Relaxed structures from a DFT study of PH3 adsorbed on bare Si(100), with buckled dimers (p(2×2))

They can include metastable forms and reference structures, such as a clean host or a free molecule. Learned potentials proposed many of the starting structures, and made any amorphous part.

A slab (H19PSi56), relaxed in r2SCAN+rVV10 with the first 32 atoms held:
76
Lattice="10.8715 0 0 0 10.8715 0 0 0 26" pbc="T T F"
H 0.814 0.797 5.007
H 6.227 0.815 5
H 1.92 1.904 5.007
H 7.338 1.927 5
H 3.515 3.532 5.007
H 8.969 3.509 5
H 4.622 4.638 5.007
H 10.08 4.62 5
H 6.25 6.233 5.007
H 0.791 6.251 5
H 7.356 7.339 5.007
H 1.903 7.362 5
H 3.533 8.945 5
H 8.951 8.968 5.007
H 4.644 10.056 5
H 10.057 10.074 5.007
Si 0 0 5.929
Si 5.436 0 5.929
Si 2.718 2.718 5.929
Si 8.154 2.718 5.929
Si 0 5.436 5.929
Si 5.436 5.436 5.929
Si 2.718 8.154 5.929
Si 8.154 8.154 5.929
Si 4.077 1.359 7.287
Si 9.513 1.359 7.287
Si 1.359 4.077 7.287
Si 6.795 4.077 7.287
Si 4.077 6.795 7.287
Si 9.513 6.795 7.287
Si 1.359 9.513 7.287
Si 6.795 9.513 7.287
Si 8.143 0.013 8.644
Si 5.48 2.674 8.646
Si 10.828 2.761 8.641
Si 2.705 5.446 8.644
Si 8.164 5.426 8.644
Si 0.044 8.11 8.646
Si 5.389 8.201 8.639
Si 2.731 10.859 8.644
Si 1.34 1.378 9.9
Si 4.095 4.059 9.905
Si 6.771 6.819 9.896
Si 9.531 9.496 9.905
Si 6.813 1.335 10.101
Si 9.495 4.095 10.095
Si 1.384 6.776 10.101
Si 4.058 9.532 10.101
Si 0.007 -0.001 11.23
Si 2.719 2.712 11.229
Si 5.434 5.436 11.219
Si 8.154 8.157 11.218
Si 8.156 2.716 11.502
Si 0.003 5.433 11.501
Si 2.732 8.146 11.512
Si 5.443 10.858 11.512
Si 6.645 4.1 12.714
Si 9.489 6.945 12.713
Si 9.662 1.354 12.757
Si 4.083 1.501 12.763
Si 1.364 3.928 12.756
Si 4.253 6.8 12.772
Si 6.79 9.337 12.772
Si 1.218 9.507 12.764
Si 2.025 0.693 13.51
Si 3.43 4.743 13.474
Si 8.847 10.16 13.473
Si 7.547 6.042 13.714
Si 0.444 2.274 14.211
Si 5.006 3.175 14.182
Si 10.414 8.584 14.181
Si 5.879 7.711 14.285
H 9.337 4.262 15.607
P 8.342 5.262 15.716
H 7.403 4.662 16.577
H 8.958 6.211 16.553

A slab (H19PSi56), relaxed in r2SCAN+rVV10 with the first 32 atoms held:
76
Lattice="10.8715 0 0 0 10.8715 0 0 0 26" pbc="T T F"
H 0.814 0.797 5.007
H 6.227 0.815 5
H 1.92 1.904 5.007
H 7.338 1.927 5
H 3.515 3.532 5.007
H 8.969 3.509 5
H 4.622 4.638 5.007
H 10.08 4.62 5
H 6.25 6.233 5.007
H 0.791 6.251 5
H 7.356 7.339 5.007
H 1.903 7.362 5
H 3.533 8.945 5
H 8.951 8.968 5.007
H 4.644 10.056 5
H 10.057 10.074 5.007
Si 0 0 5.929
Si 5.436 0 5.929
Si 2.718 2.718 5.929
Si 8.154 2.718 5.929
Si 0 5.436 5.929
Si 5.436 5.436 5.929
Si 2.718 8.154 5.929
Si 8.154 8.154 5.929
Si 4.077 1.359 7.287
Si 9.513 1.359 7.287
Si 1.359 4.077 7.287
Si 6.795 4.077 7.287
Si 4.077 6.795 7.287
Si 9.513 6.795 7.287
Si 1.359 9.513 7.287
Si 6.795 9.513 7.287
Si 8.14 0.011 8.644
Si 5.479 2.675 8.645
Si 10.824 2.766 8.64
Si 2.707 5.449 8.644
Si 8.166 5.424 8.644
Si 0.044 8.11 8.645
Si 5.392 8.197 8.641
Si 2.728 10.862 8.644
Si 1.335 1.384 9.896
Si 4.096 4.06 9.905
Si 6.776 6.814 9.901
Si 9.53 9.495 9.905
Si 6.819 1.341 10.101
Si 9.493 4.097 10.101
Si 1.377 6.771 10.101
Si 4.059 9.531 10.095
Si 10.868 0.001 11.217
Si 2.718 2.722 11.218
Si 5.442 5.436 11.23
Si 8.154 8.148 11.229
Si 8.166 2.712 11.512
Si 0.007 5.424 11.512
Si 2.72 8.152 11.501
Si 5.437 10.87 11.502
Si 4.053 1.511 12.713
Si 1.208 9.537 12.712
Si 9.687 1.365 12.771
Si 1.353 3.902 12.772
Si 6.652 4.072 12.764
Si 4.225 6.791 12.757
Si 9.518 6.937 12.764
Si 6.798 9.364 12.757
Si 3.409 4.725 13.475
Si 7.46 6.13 13.51
Si 8.864 10.179 13.473
Si 2.11 0.609 13.711
Si 4.977 3.15 14.182
Si 5.879 7.71 14.213
Si 10.441 8.612 14.181
Si 0.442 2.275 14.283
H 3.896 9.714 15.622
P 2.889 10.703 15.718
H 3.482 0.785 16.566
H 1.944 10.09 16.561
